Relaxed structures from a DFT study of chd adsorbed on Si-terminated tetragonal MoSi2(112)

They can include metastable forms and reference structures, such as a clean host or a free molecule. Learned potentials proposed many of the starting structures, and made any amorphous part.

A slab (C6H8Mo24Si60), relaxed in rev-vdW-DF2 with the first 48 atoms held:
98
Lattice="12.8556 0 0 -3.222 9.6417 0 0 0 25" pbc="T T F"
Si 3.178 3.18 6
Si 9.606 3.18 6
Si -0.039 6.394 6
Si 6.389 6.394 6
Si 3.172 9.608 6
Si 9.6 9.608 6
Si 5.609 2.397 6.673
Si 12.036 2.397 6.673
Si 2.392 5.611 6.673
Si 8.82 5.611 6.673
Si -0.825 8.825 6.673
Si 5.603 8.825 6.673
Mo 1.581 1.583 7.321
Mo 8.009 1.583 7.321
Mo 4.793 4.797 7.321
Mo 11.22 4.797 7.321
Mo 1.576 8.011 7.321
Mo 8.004 8.011 7.321
Si 3.982 0.769 7.968
Si 10.41 0.769 7.968
Si 0.765 3.983 7.968
Si 7.193 3.983 7.968
Si 3.977 7.197 7.968
Si 10.404 7.197 7.968
Si 3.196 3.199 8.641
Si 9.624 3.199 8.641
Si -0.02 6.413 8.641
Si 6.407 6.413 8.641
Si 3.191 9.627 8.641
Si 9.619 9.627 8.641
Mo 5.597 2.385 9.289
Mo 12.024 2.385 9.289
Mo 2.38 5.599 9.289
Mo 8.808 5.599 9.289
Mo -0.836 8.813 9.289
Mo 5.591 8.813 9.289
Si 1.57 1.571 9.937
Si 7.997 1.571 9.937
Si 4.781 4.785 9.937
Si 11.209 4.785 9.937
Si 1.564 7.999 9.937
Si 7.992 7.999 9.937
Si 4 0.787 10.609
Si 10.428 0.787 10.609
Si 0.784 4.001 10.609
Si 7.212 4.001 10.609
Si 3.995 7.215 10.609
Si 10.423 7.215 10.609
Mo 3.195 3.196 11.249
Mo 9.61 9.621 11.233
Mo 9.621 3.19 11.27
Mo -0.033 6.411 11.265
Mo 6.402 6.405 11.26
Mo 3.188 9.616 11.256
Si 5.614 2.401 11.845
Si 2.401 5.616 11.841
Si 8.823 5.616 11.844
Si 5.594 8.843 11.848
Si 12.033 2.408 11.864
Si -0.808 8.816 11.865
Si 1.585 1.584 12.727
Si 4.788 4.794 12.739
Si 7.992 7.978 12.702
Si 8.006 1.577 12.756
Si 11.249 4.779 12.759
Si 1.56 8.019 12.78
Mo 4.004 0.804 13.15
Mo 0.806 4.005 13.149
Mo 10.457 0.801 13.175
Mo 7.235 4.019 13.17
Mo -2.419 7.244 13.171
Mo 4.015 7.235 13.171
Si 9.57 9.571 13.747
Si 9.671 3.135 13.875
Si 3.183 3.187 13.858
Si -0.056 6.434 13.877
Si 6.415 6.352 13.865
Si 3.186 9.603 13.855
Si 5.65 2.415 14.307
Si 9.046 5.51 14.301
Si 2.385 5.673 14.296
Si 5.824 8.726 14.312
Si -0.477 2.233 14.513
Si -0.958 9.122 14.513
H 9.584 8.478 16.025
C -0.117 2.031 16.428
C -1.357 9.464 16.43
C 1.344 2.262 16.631
C 2.235 1.247 16.66
H 11.291 0.429 16.776
H 3.294 1.471 16.814
H 1.694 3.288 16.768
C -2.826 9.127 16.8
H -0.693 2.853 16.89
H -0.658 8.801 16.969
C 12.32 0.694 17.073
H -2.813 8.498 17.705
H 12.298 0.877 18.16

A slab (C6H8Mo24Si60), relaxed in rev-vdW-DF2 with the first 48 atoms held:
98
Lattice="12.8556 0 0 -3.222 9.6417 0 0 0 25" pbc="T T F"
Si 3.178 3.18 6
Si 9.606 3.18 6
Si -0.039 6.394 6
Si 6.389 6.394 6
Si 3.172 9.608 6
Si 9.6 9.608 6
Si 5.609 2.397 6.673
Si 12.036 2.397 6.673
Si 2.392 5.611 6.673
Si 8.82 5.611 6.673
Si -0.825 8.825 6.673
Si 5.603 8.825 6.673
Mo 1.581 1.583 7.321
Mo 8.009 1.583 7.321
Mo 4.793 4.797 7.321
Mo 11.22 4.797 7.321
Mo 1.576 8.011 7.321
Mo 8.004 8.011 7.321
Si 3.982 0.769 7.968
Si 10.41 0.769 7.968
Si 0.765 3.983 7.968
Si 7.193 3.983 7.968
Si 3.977 7.197 7.968
Si 10.404 7.197 7.968
Si 3.196 3.199 8.641
Si 9.624 3.199 8.641
Si -0.02 6.413 8.641
Si 6.407 6.413 8.641
Si 3.191 9.627 8.641
Si 9.619 9.627 8.641
Mo 5.597 2.385 9.289
Mo 12.024 2.385 9.289
Mo 2.38 5.599 9.289
Mo 8.808 5.599 9.289
Mo -0.836 8.813 9.289
Mo 5.591 8.813 9.289
Si 1.57 1.571 9.937
Si 7.997 1.571 9.937
Si 4.781 4.785 9.937
Si 11.209 4.785 9.937
Si 1.564 7.999 9.937
Si 7.992 7.999 9.937
Si 4 0.787 10.609
Si 10.428 0.787 10.609
Si 0.784 4.001 10.609
Si 7.212 4.001 10.609
Si 3.995 7.215 10.609
Si 10.423 7.215 10.609
Mo 3.187 3.19 11.236
Mo 6.403 6.41 11.243
Mo 9.62 3.188 11.254
Mo -0.023 6.405 11.268
Mo 3.179 9.623 11.268
Mo 9.613 9.618 11.26
Si 12.026 2.414 11.845
Si 8.826 5.614 11.843
Si -0.822 8.83 11.844
Si 5.611 8.827 11.842
Si 5.617 2.392 11.863
Si 2.394 5.616 11.869
Si 1.574 1.556 12.698
Si 4.787 4.787 12.736
Si 8.004 8.014 12.738
Si 7.993 1.593 12.773
Si 11.216 4.79 12.756
Si 1.604 7.993 12.752
Mo 7.216 4.021 13.146
Mo 4.016 0.815 13.173
Mo 10.447 0.809 13.171
Mo 0.812 4.016 13.165
Mo -2.408 7.234 13.17
Mo 4.018 7.219 13.167
Si 3.131 3.125 13.805
Si 6.405 6.418 13.829
Si 6.375 0.011 13.878
Si 9.618 3.178 13.853
Si 0.029 6.347 13.867
Si 9.63 9.571 13.865
Si -0.61 2.308 14.306
Si 8.858 5.635 14.303
Si -0.594 8.72 14.301
Si 5.576 8.915 14.302
Si 5.498 2.652 14.498
Si 2.706 5.455 14.515
H 5.754 5.024 15.747
C 5.059 3.063 16.416
C 2.824 5.018 16.446
C 3.645 2.672 16.611
C 2.609 3.553 16.583
H 3.427 1.605 16.711
H 1.586 3.177 16.658
C 5.349 4.565 16.667
H 1.986 5.577 16.898
H 5.728 2.411 17.002
H 4.377 6.474 16.951
C 4.149 5.408 17.123
H 6.163 4.658 17.405
H 4.003 5.282 18.211

A slab (C6H8Mo24Si60), relaxed in rev-vdW-DF2 with the first 48 atoms held:
98
Lattice="12.8556 0 0 -3.222 9.6417 0 0 0 25" pbc="T T F"
Si 3.178 3.18 6
Si 9.606 3.18 6
Si -0.039 6.394 6
Si 6.389 6.394 6
Si 3.172 9.608 6
Si 9.6 9.608 6
Si 5.609 2.397 6.673
Si 12.036 2.397 6.673
Si 2.392 5.611 6.673
Si 8.82 5.611 6.673
Si -0.825 8.825 6.673
Si 5.603 8.825 6.673
Mo 1.581 1.583 7.321
Mo 8.009 1.583 7.321
Mo 4.793 4.797 7.321
Mo 11.22 4.797 7.321
Mo 1.576 8.011 7.321
Mo 8.004 8.011 7.321
Si 3.982 0.769 7.968
Si 10.41 0.769 7.968
Si 0.765 3.983 7.968
Si 7.193 3.983 7.968
Si 3.977 7.197 7.968
Si 10.404 7.197 7.968
Si 3.196 3.199 8.641
Si 9.624 3.199 8.641
Si -0.02 6.413 8.641
Si 6.407 6.413 8.641
Si 3.191 9.627 8.641
Si 9.619 9.627 8.641
Mo 5.597 2.385 9.289
Mo 12.024 2.385 9.289
Mo 2.38 5.599 9.289
Mo 8.808 5.599 9.289
Mo -0.836 8.813 9.289
Mo 5.591 8.813 9.289
Si 1.57 1.571 9.937
Si 7.997 1.571 9.937
Si 4.781 4.785 9.937
Si 11.209 4.785 9.937
Si 1.564 7.999 9.937
Si 7.992 7.999 9.937
Si 4 0.787 10.609
Si 10.428 0.787 10.609
Si 0.784 4.001 10.609
Si 7.212 4.001 10.609
Si 3.995 7.215 10.609
Si 10.423 7.215 10.609
Mo 9.613 9.619 11.249
Mo 3.191 3.188 11.25
Mo 9.61 3.186 11.264
Mo -0.028 6.403 11.27
Mo 6.411 6.403 11.27
Mo 3.181 9.627 11.261
Si 5.596 2.412 11.845
Si 12.052 2.394 11.848
Si 8.842 5.563 11.84
Si -0.821 8.835 11.846
Si 5.56 8.847 11.829
Si 2.395 5.611 11.864
Si 8.06 8.069 12.566
Si 8.028 1.563 12.743
Si 4.798 4.803 12.673
Si 1.584 7.993 12.747
Si 1.575 1.579 12.789
Si 11.198 4.806 12.78
Mo 4.012 7.21 13.137
Mo 4.028 0.806 13.172
Mo 10.458 0.795 13.167
Mo 0.802 4.015 13.157
Mo 7.212 4.028 13.185
Mo 10.43 7.245 13.175
Si 3.197 3.174 13.817
Si 12.843 0.011 13.855
Si 9.549 3.213 13.886
Si 0.003 6.37 13.866
Si 3.232 9.513 13.877
Si 8.452 6.055 14.185
Si 6.008 8.479 14.17
Si 5.894 2.211 14.297
Si 11.94 2.602 14.31
Si -0.72 8.813 14.314
Si 2.525 5.568 14.47
Si 5.979 6.021 14.508
H 2.984 7.73 16.23
C 2.731 5.574 16.421
C 5.63 5.784 16.433
C 3.596 4.407 16.745
C 4.945 4.496 16.729
H 5.238 7.927 16.665
H 1.715 5.427 16.82
H 5.555 3.615 16.944
H 6.652 5.766 16.852
C 3.313 6.925 16.908
H 3.116 3.448 16.96
C 4.854 6.966 17.057
H 2.866 7.151 17.889
H 5.106 6.966 18.13

A slab (C6H8Mo24Si60), relaxed in rev-vdW-DF2 with the first 48 atoms held:
98
Lattice="12.8556 0 0 -3.222 9.6417 0 0 0 25" pbc="T T F"
Si 3.178 3.18 6
Si 9.606 3.18 6
Si -0.039 6.394 6
Si 6.389 6.394 6
Si 3.172 9.608 6
Si 9.6 9.608 6
Si 5.609 2.397 6.673
Si 12.036 2.397 6.673
Si 2.392 5.611 6.673
Si 8.82 5.611 6.673
Si -0.825 8.825 6.673
Si 5.603 8.825 6.673
Mo 1.581 1.583 7.321
Mo 8.009 1.583 7.321
Mo 4.793 4.797 7.321
Mo 11.22 4.797 7.321
Mo 1.576 8.011 7.321
Mo 8.004 8.011 7.321
Si 3.982 0.769 7.968
Si 10.41 0.769 7.968
Si 0.765 3.983 7.968
Si 7.193 3.983 7.968
Si 3.977 7.197 7.968
Si 10.404 7.197 7.968
Si 3.196 3.199 8.641
Si 9.624 3.199 8.641
Si -0.02 6.413 8.641
Si 6.407 6.413 8.641
Si 3.191 9.627 8.641
Si 9.619 9.627 8.641
Mo 5.597 2.385 9.289
Mo 12.024 2.385 9.289
Mo 2.38 5.599 9.289
Mo 8.808 5.599 9.289
Mo -0.836 8.813 9.289
Mo 5.591 8.813 9.289
Si 1.57 1.571 9.937
Si 7.997 1.571 9.937
Si 4.781 4.785 9.937
Si 11.209 4.785 9.937
Si 1.564 7.999 9.937
Si 7.992 7.999 9.937
Si 4 0.787 10.609
Si 10.428 0.787 10.609
Si 0.784 4.001 10.609
Si 7.212 4.001 10.609
Si 3.995 7.215 10.609
Si 10.423 7.215 10.609
Mo 9.631 9.611 11.242
Mo 3.194 3.191 11.259
Mo 9.611 3.208 11.251
Mo -0.026 6.404 11.262
Mo 6.402 6.403 11.27
Mo 3.181 9.616 11.27
Si 5.606 2.405 11.846
Si 8.819 5.621 11.844
Si -0.83 8.834 11.845
Si -0.797 2.393 11.88
Si 2.39 5.614 11.858
Si 5.597 8.827 11.868
Si 8.03 1.56 12.734
Si 4.801 4.782 12.729
Si 11.242 4.784 12.714
Si 1.586 7.995 12.739
Si 8.007 8.009 12.729
Si 1.572 1.576 12.762
Mo 10.448 0.797 13.059
Mo 4.02 0.801 13.17
Mo 0.79 3.998 13.186
Mo 7.239 4.028 13.181
Mo -2.413 7.23 13.171
Mo 4.022 7.231 13.193
Si 9.675 3.114 13.825
Si 9.573 9.589 13.848
Si 3.204 3.136 13.858
Si -0.001 6.347 13.864
Si 6.413 6.373 13.859
Si 3.239 9.556 13.877
Si 5.844 2.274 14.305
Si 2.582 5.513 14.318
Si 9.039 5.499 14.305
Si -0.646 8.736 14.305
Si 12.087 2.253 14.547
Si 6.029 8.715 14.486
H 8.768 1.442 15.737
C 6.457 9.201 16.381
C 11.797 1.706 16.454
C 7.905 8.932 16.549
C 12.093 0.249 16.552
C 9.264 1.034 16.633
H 8.21 7.885 16.646
H -2.945 9.584 16.706
H 10.087 3.029 16.832
H -0.301 2.278 17.015
H 5.869 8.499 16.996
C 10.401 1.994 17.052
H 8.495 1.049 17.421
H 10.523 1.936 18.148
